Relaxed structures: amorphous La24Te76 oxide

A learned potential made each cell by melting and quenching, and DFT then relaxed it at 0 K.

A cell of the glass, with its volume free (La8O64Te26), relaxed in r2SCAN+rVV10:
98
Lattice="11.7694 0 0 0 11.7694 0 0 0 11.7694" pbc="T T T"
O 8.466 7.272 0.14
O 7.461 10.209 0.173
O 6.604 3.354 0.255
O 1.275 8.616 0.26
Te 3.948 0.721 0.366
O 10.4 9.945 0.704
O 3.602 2.516 0.772
O 9.136 1.434 0.903
O 4.016 5.109 1.017
Te 10.893 2.301 1.078
Te 0.295 9.641 1.578
O 10.068 3.87 1.683
O 2.238 0.288 1.839
O 6.515 0.926 1.773
O 7.494 5.654 1.792
Te 7.073 2.702 1.94
Te 6.897 7.506 1.979
La 8.651 11.172 2.216
O 11.168 0.63 2.323
O 0.991 5.754 2.309
O 0.647 2.715 2.416
La 10.255 6.27 2.403
Te 3.696 4.026 2.476
O 11.454 8.22 2.556
O 8.477 8.249 2.657
O 4.263 9.407 2.689
O 5.473 3.354 2.908
Te 1.142 0.972 3.203
Te 4.916 10.948 3.446
O 6.688 10.381 3.633
O 3.807 5.484 3.686
O 6.197 7.308 3.75
O 0.649 10.629 4.01
O 8.789 1.15 4.101
Te 1.203 5.267 4.123
O 9.606 10.212 4.317
Te 9.787 2.642 4.543
O 11.151 5.479 4.51
La 3.961 7.612 4.607
O 8.487 6.177 4.692
O 7.952 3.417 4.928
O 1.715 6.927 4.91
Te 7.031 5.068 5.006
La 7.91 8.628 5.058
O 11.325 1.419 5.22
O 4.243 10.321 5.204
Te 11.147 10.341 5.399
O 11.183 8.512 5.754
O 5.585 0.547 6.302
O 4.413 6.12 6.425
O 5.522 8.457 6.417
O 9.99 2.986 6.574
O 7.136 10.444 6.604
Te 7.385 0.719 6.856
O 1.847 4.956 6.949
O 7.112 5.194 6.922
Te 5.228 10.274 6.899
Te 11.69 2.191 7.079
Te 3.644 4.538 7.156
La 0.798 7.133 7.211
O 8.007 7.855 7.26
O 6.764 2.538 7.387
Te 9.373 6.662 7.725
O 2.413 8.783 7.681
O 10.787 0.667 7.856
Te 7.9 3.722 8.326
O 1.476 0.467 8.489
O 11.295 5.453 8.547
La 5.921 6.903 8.459
O 10.449 7.978 8.495
O 6.979 0.223 8.693
O 3.954 5.338 8.827
O 3.057 2.765 8.918
Te 3.37 0.956 9.098
O 11.568 2.805 9.087
O 8.43 6.262 9.332
O 6.506 4.28 9.379
Te 2.563 9.01 9.535
O 11.648 10.125 9.483
Te 11.613 0.184 9.6
O 8.568 2.303 9.628
O 4.24 8.204 9.699
O 6.926 8.898 9.658
O 1.575 7.348 9.797
O 9.321 11.466 10.039
Te 11.298 4.412 10.068
Te 7.797 0.735 10.391
O 4.786 1.539 10.511
La 9.433 9.001 10.456
O 4.935 10.798 10.608
O 1.294 4.721 10.685
O 2.512 0.511 10.828
La 4.486 4.019 10.752
O 6.098 6.206 11.066
Te 5.896 9.319 11.177
Te 7.779 5.532 11.449
O 11.296 6.505 11.692
Te 1.389 6.606 11.7

A cell of the glass, with its volume free (La8O64Te26), relaxed in r2SCAN+rVV10:
98
Lattice="11.8552 0 0 0 11.8552 0 0 0 11.8552" pbc="T T T"
O 11.226 0.333 0.12
O 10.919 9.019 0.092
Te 4.93 8.48 0.247
O 2.512 3.398 0.436
O 4.767 6.566 0.398
Te 4.865 1.483 0.56
O 6.611 8.787 0.992
O 8.915 6.794 1.119
O 3.433 0.64 1.38
La 1.197 1.478 1.368
O 4.048 8.812 1.89
O 6.015 1.567 2.045
O 11.078 5.33 1.967
La 7.116 11.166 1.984
O 8.943 9.417 2.062
O 9.524 0.225 2.28
Te 10.565 10.493 2.294
O 1.204 8.612 2.655
O 0.185 2.789 2.965
Te 9.221 7.286 2.983
Te 10.609 3.966 3.184
Te 3.987 5.028 3.201
O 0.675 11.671 3.203
O 5.98 4.188 3.379
Te 2.368 9.839 3.354
O 2.071 5.548 3.469
O 8.977 5.497 3.699
O 5.741 10.145 3.749
O 7.562 7.597 3.781
Te 5.25 8.345 3.827
O 3.624 3.302 3.907
Te 0.62 6.56 4.03
O 7.611 0.321 4.151
O 10.476 10.249 4.217
Te 5.573 2.592 4.4
O 3.397 8.589 4.422
O 11.531 4.906 4.608
O 7.685 2.887 4.829
O 4.488 5.864 4.806
Te 8.997 1.527 4.901
O 1.28 9.926 5.1
Te 0.135 11.496 5.056
La 7.069 5.472 5.213
O 1.809 0.572 5.631
O 1.09 6.793 5.844
O 5.825 8.207 5.752
Te 7.097 11.046 5.808
O 5.687 0.363 6.027
O 5.525 3.591 6.018
O 9.968 2.799 6.33
Te 1.167 2.508 6.355
O 8.491 0.504 6.475
O 2.984 2.572 6.915
O 3.846 9.796 6.933
La 3.668 0.288 7.134
O 1.301 4.366 7.235
O 10.722 7.914 7.244
O 11.492 10.561 7.196
La 3.883 4.864 7.267
O 8.536 4.941 7.273
O 3.551 7.198 7.339
Te 11.739 5.668 7.389
Te 9.857 9.545 7.359
O 6.123 6.065 7.468
Te 4.968 8.405 7.507
La 1.56 8.677 7.567
O 6.942 10.53 7.745
O 0.438 1.646 7.821
Te 9.255 3.298 8.026
O 0.943 6.534 8.595
O 10.736 4.204 8.737
Te 7.6 6.251 8.712
O 2.171 11.199 8.806
O 4.91 11.745 9.125
O 9.569 9.949 9.158
O 0.303 9.076 9.528
Te 6.73 11.389 9.499
La 11.782 11.839 9.491
O 7.242 4.612 9.61
O 3.236 8.909 9.626
O 4.298 4.898 9.678
O 9.764 1.28 9.894
O 6.295 6.878 10.197
O 6.635 9.686 10.198
O 9.175 6.598 10.406
Te 3.123 10.633 10.351
O 1.565 1.543 10.589
Te 1.412 3.436 10.767
Te 5.612 5.223 10.931
Te 0.677 8.452 11.241
La 8.658 8.849 11.287
O 11.68 6.385 11.412
O 1.514 10.377 11.452
O 11.664 3.281 11.735
O 8.551 11.36 11.703
Te 9.536 1.129 11.762
Te 10.087 5.536 11.769
O 5.758 11.779 11.81

A cell of the glass, with its volume free (La8O64Te26), relaxed in r2SCAN+rVV10:
98
Lattice="11.6552 0 0 0 11.6552 0 0 0 11.6552" pbc="T T T"
La 10.183 1.692 0.187
O 7.572 4.742 0.238
O 7.715 7.582 0.283
La 9.712 9.112 0.367
O 1.005 1.005 0.642
O 7.366 10.103 0.581
O 2.967 10.563 0.628
O 7.583 1.471 0.674
Te 6.194 8.496 0.999
La 2.814 2.797 1.174
O 3.579 5.178 1.347
Te 1.435 11.142 1.626
Te 7.921 5.832 1.723
O 5.46 2.7 1.838
O 6.108 6.471 1.851
O 10.132 11.492 2.036
Te 6.299 1.011 2.122
O 0.959 4.107 2.392
O 10.417 2.416 2.459
O 9.609 8.274 2.525
O 2.701 0.678 2.588
O 6.698 8.933 2.763
Te 10.842 4.213 2.971
Te 1.63 6.709 2.986
O 7.409 4.573 3.136
O 7.688 1.252 3.397
La 4.903 4.897 3.479
Te 9.724 0.575 3.711
O 3.324 2.964 3.751
O 0.015 6.286 3.839
O 1.696 8.515 3.753
O 4.244 8.869 3.918
O 5.101 0.719 4.087
O 2.851 5.913 4.095
Te 10.32 8.871 4.128
Te 3.367 1.235 4.447
O 9.147 10.434 4.353
O 0.05 0.027 4.466
Te 6.036 8.605 4.661
O 10.929 3.711 4.814
O 5.783 6.793 4.759
Te 7.758 3.602 4.992
O 5.937 3.559 5.176
Te 2.83 9.106 5.272
O 9.231 8.01 5.383
Te 1.173 3.984 5.813
O 7.951 5.243 5.98
O 2.447 7.629 6.27
O 4.69 9.104 6.358
Te 0.206 11.508 6.37
O 3.951 1.921 6.51
Te 9.917 5.736 6.455
O 11.565 9.644 6.54
O 0.647 2.487 6.798
O 0.355 5.389 6.85
O 10.081 0.121 6.853
O 7.787 2.586 6.86
O 6.937 10.17 7.02
O 2.628 4.395 7.21
Te 6.294 0.709 7.301
O 6.798 7.618 7.546
La 9.184 9.343 7.467
Te 5.876 5.916 7.631
O 9.732 4.281 7.778
Te 4.027 3.153 7.905
O 9.597 6.899 7.893
Te 9.237 2.239 8.074
Te 5.654 9.26 8.128
La 1.936 6.703 8.337
O 5.095 11.244 8.346
O 7.901 0.579 8.402
O 5.669 2.023 8.63
O 4.402 6.55 8.626
O 2.723 2.178 9.001
O 6.803 5.227 9.106
Te 0.962 3.089 9.26
O 1.747 8.882 9.342
O 10.559 9.132 9.492
O 7.515 9.552 9.509
O 11.544 1.644 9.71
O 0.03 5.64 9.671
Te 0.456 10.148 9.701
O 8.617 2.875 9.775
La 9.058 5.484 9.884
Te 7.367 11.145 10.556
Te 3.699 11.332 10.624
O 4.324 4.075 10.705
O 2.468 6.258 10.665
O 5.115 10.177 10.827
O 9.237 11.32 10.801
La 6.375 2.916 10.86
O 1.383 3.548 11.075
Te 4.15 5.846 11.309
O 4.402 1.213 11.417
Te 0.147 5.538 11.543
O 10.449 4.178 11.622
O 10.328 6.833 11.592
O 0.334 10.024 11.624

A cell of the glass, with its volume free (La8O64Te26), relaxed in r2SCAN+rVV10:
98
Lattice="11.7619 0 0 0 11.7619 0 0 0 11.7619" pbc="T T T"
La 2.873 2.001 0.097
O 6.406 4.053 0.234
O 0.746 5.706 0.239
Te 11.364 4.13 0.265
O 8.574 5.883 0.455
O 1.801 11.486 0.596
O 7.16 1.429 0.836
O 0.906 2.989 0.95
O 6.311 10.576 1.002
O 9.062 10.866 1.048
O 1.715 9.052 1.052
Te 0.124 10.188 1.067
Te 3.288 10.291 1.14
O 3.576 4.948 1.244
O 10.856 8.342 1.608
Te 6.091 2.781 1.722
O 3.815 0.4 1.947
Te 2.491 6.19 2.137
Te 9.506 1.969 2.169
O 8.153 8.534 2.247
Te 7.862 10.411 2.373
O 11.218 0.911 2.518
O 7.78 3.26 2.503
O 3.494 9.741 2.945
O 10.383 3.387 3.064
O 5.704 4.476 3.307
O 5.92 1.229 3.416
O 1.879 5.027 3.422
Te 10.302 8.256 3.427
Te 0.715 1.945 3.527
Te 7.306 5.46 3.494
O 3.837 6.888 3.567
Te 5.202 8.278 3.638
O 8.828 1.11 3.7
O 0.459 8.628 3.74
O 9.801 10.05 3.71
O 1.725 0.302 3.804
O 3.439 2.383 3.791
Te 3.74 0.555 3.86
O 6.443 6.92 4.458
Te 6.965 1.584 4.986
La 3.693 4.521 5.017
O 11.515 1.764 5.123
O 7.878 4.754 5.117
O 5.086 9.212 5.21
O 10.663 6.088 5.273
Te 1.358 9.326 5.315
La 10.046 3.765 5.433
O 7.43 11.58 5.368
La 9.974 11.551 5.656
O 5.342 1.157 6.078
O 1.692 7.676 6.057
O 11.479 9.719 6.093
O 4.524 6.493 6.343
O 5.48 3.774 6.482
O 9.044 1.875 6.648
O 2.248 5.224 6.838
O 3.061 2.657 6.874
O 8.566 9.844 6.934
Te 10.826 6.405 7.125
La 6.117 10.432 7.162
O 11.058 4.533 7.418
La 6.72 5.734 7.437
O 8.992 6.465 7.468
Te 3.094 6.762 7.537
Te 4.761 2.33 7.555
O 4.103 0.236 7.944
O 11.725 1.727 7.979
O 3.712 9.459 8.083
O 10.334 11.296 8.218
O 7.077 0.73 8.284
O 6.418 8.183 8.305
O 7.635 3.517 8.372
Te 9.734 9.477 8.353
O 1.342 10.967 8.395
Te 8.523 1.893 8.477
La 1.352 3.643 8.48
O 4.302 5.653 8.824
O 1.142 6.017 9.12
Te 3.175 10.898 9.13
Te 0.195 0.502 9.331
O 1.912 1.392 9.837
O 8.574 9.681 9.765
O 7.005 5.777 9.857
O 5.631 10.327 9.895
Te 5.537 8.385 9.956
O 11.429 3.547 10.295
O 10.639 6.943 10.344
O 3.004 3.912 10.437
Te 0.749 7.117 10.559
Te 4.113 5.404 10.797
Te 7.958 4.666 10.97
O 2.946 6.853 11.044
O 11.322 9.829 11.126
O 4.89 0.814 11.195
Te 6.564 11.748 11.243
O 6.727 8.169 11.334
La 9.03 8.212 11.605

A cell of the glass, with its volume free (La8O64Te26), relaxed in r2SCAN+rVV10:
98
Lattice="11.6237 0 0 0 11.6237 0 0 0 11.6237" pbc="T T T"
Te 8.169 1.88 0.041
La 0.534 2.146 0.255
O 3.827 9.985 0.352
O 6.259 5.787 0.55
O 2.085 4.084 0.592
O 2.257 0.616 0.884
O 5.468 1.762 0.922
O 9.603 7.116 0.97
Te 1.995 10.405 0.989
Te 4.278 6.845 1.209
O 11.16 11.622 1.214
Te 10.146 10.099 1.471
O 8.374 2.141 1.883
O 2.571 7.148 2.027
O 6.473 11.02 2.046
O 11.49 3.453 2.13
La 6.453 3.948 2.267
O 4.38 5.273 2.284
Te 4.983 0.562 2.363
O 9.108 4.787 2.397
Te 6.746 8.978 2.538
O 0.093 6.38 2.643
O 11.112 9.164 2.733
La 1.941 4.732 2.816
Te 9.864 6.54 2.776
O 2.407 10.244 2.81
O 2.535 2.365 3.125
O 5.067 9.033 3.337
O 6.866 6.968 3.428
O 5.736 1.817 3.492
Te 10.236 3.324 3.504
O 8.075 9.52 3.742
La 1.575 8.325 3.877
Te 7.92 0.508 4.366
Te 1.59 1.451 4.429
O 9.733 0.082 4.588
O 0.247 2.791 4.648
O 6.016 4.625 4.606
O 10.507 4.913 4.578
Te 5.534 6.517 4.76
O 2.299 5.955 4.861
O 7.95 2.155 5.403
Te 8.608 5.736 5.535
Te 4.756 9.985 5.525
O 3.197 8.903 5.562
O 0.399 9.679 5.597
O 2.55 2.429 5.791
O 5.883 8.441 5.787
O 7.413 11.112 5.908
La 9.465 9.69 6.004
O 2.798 11.421 6.013
O 9.529 7.242 6.107
O 6.784 6.264 6.354
O 5.184 1.487 6.657
Te 2.39 5.506 6.684
Te 9.452 2.367 6.86
O 8.738 4.55 6.996
O 4.137 6.122 6.973
Te 1.609 10.231 6.954
La 6.113 3.82 7.208
O 1.441 7.133 7.158
O 0.636 0.21 7.42
O 9.605 0.402 7.407
Te 3.455 1.703 7.36
O 4.953 10.175 7.448
O 3.826 3.523 7.753
O 7.976 2.357 8.044
La 6.814 0.116 8.142
La 5.607 7.759 8.146
O 7.918 9.18 8.118
O 11.358 5.298 8.2
O 10.803 9.761 8.239
Te 11.398 7.222 8.265
O 10.772 2.691 8.467
Te 10.799 11.518 8.882
O 6.217 5.288 9.15
O 5.437 1.725 9.379
Te 10.301 4.201 9.511
O 3.876 8.44 9.55
O 0.909 7.514 9.774
O 8.987 11.191 9.765
O 10.112 6.904 10.034
Te 8.138 9.329 10.008
Te 3.811 10.221 9.997
O 1.985 10.579 10.007
O 6.514 10.258 10.119
O 2.4 2.46 10.153
O 6.928 7.587 10.198
Te 2.758 4.486 10.51
O 0.127 4.303 10.647
Te 7.318 5.707 10.627
Te 4.225 1.749 10.809
O 9.879 2.427 11.05
O 4.454 3.656 11.022
O 3.541 6.186 11.231
O 7.337 3.543 11.445
Te 11.36 7.288 11.42
O 10.972 9.199 11.514

A cell of the glass, with its volume free (La8O64Te26), relaxed in r2SCAN+rVV10:
98
Lattice="11.696 0 0 0 11.696 0 0 0 11.696" pbc="T T T"
O 3.018 7.198 0.03
O 10.142 2.717 0.261
Te 11.599 7.082 0.265
O 6.577 8.406 0.343
O 1.052 1.619 0.391
Te 0.465 11.414 0.435
O 0.249 8.829 0.756
Te 4.607 1.181 0.92
Te 8.88 1.365 0.996
O 4.894 11.014 0.963
La 7.943 6.609 1.128
Te 0.249 3.118 1.248
La 2.899 9.37 1.295
O 6.234 1.756 1.586
O 10.545 6.262 1.63
La 4.087 5.594 1.688
O 10.441 0.6 1.831
O 2.265 3.539 1.756
O 6.256 5.252 1.81
O 1.246 10.981 2.053
Te 9.385 9.863 2.321
O 8.085 11.301 2.364
O 3.601 1.11 2.532
O 8.754 2.476 2.514
O 4.521 7.805 2.54
O 1.662 7.348 2.626
O 8.281 8.453 2.875
O 4.568 3.534 3.022
O 8.575 5.56 3.177
La 6.919 3.691 3.432
Te 2.912 2.848 3.47
Te 10.33 5.627 3.825
O 3.384 9.818 3.793
Te 6.198 11.469 3.812
O 10.771 7.537 3.941
O 2.541 4.825 3.976
O 9.962 10.271 4.078
La 9.648 1.038 4.307
Te 1.089 7.902 4.288
Te 4.653 8.148 4.366
O 7.105 1.243 4.55
O 5.367 6.298 4.647
O 6.98 10.157 4.861
O 3.013 7.425 5.04
O 8.982 3.316 5.063
Te 2.928 11.201 5.128
O 4.75 0.115 5.219
O 0.023 1.536 5.163
O 0.812 6.281 5.312
La 8.796 8.564 5.44
O 9.566 5.936 5.577
O 3.797 3.435 5.808
Te 2.402 5.128 5.835
O 6.823 4.532 5.877
O 1.057 3.771 5.961
O 9.27 0.528 6.633
Te 5.803 5.935 6.606
O 7.084 7.299 6.6
O 3.033 10.048 6.57
Te 8.805 4.261 6.654
O 2.78 1.117 6.809
Te 0.386 2.199 6.859
Te 7.565 0.856 7.282
O 10.535 3.248 7.313
O 10.398 8.386 7.31
Te 4.18 2.297 7.382
O 7.758 10.006 7.393
O 7.834 2.719 7.679
Te 6.006 9.436 7.651
Te 0.676 8.582 7.855
O 0.658 10.397 8.188
O 3.762 4.062 8.254
O 6.619 5.463 8.533
O 5.262 10.97 8.467
O 1.051 3.48 8.89
O 10.195 5.809 8.85
La 2.886 11.058 8.976
O 8.002 0.527 9.145
Te 9.65 7.539 9.135
O 3.391 1.816 9.193
O 2.366 8.505 9.151
O 6.455 8.636 9.344
Te 9.717 11.328 9.411
O 2.292 5.784 9.518
O 11.486 8.122 9.52
O 10.69 1.207 9.555
La 10.489 3.637 9.778
Te 2.618 3.812 9.823
Te 3.568 7.201 9.93
Te 6.381 4.326 10.022
O 4.265 9.357 10.71
O 7.942 4.875 10.88
O 4.981 5.234 10.919
Te 6.094 9.801 10.949
O 9.797 7.392 11.168
O 2.113 11.026 11.22
O 9.273 11.012 11.184
O 0.485 4.257 11.5
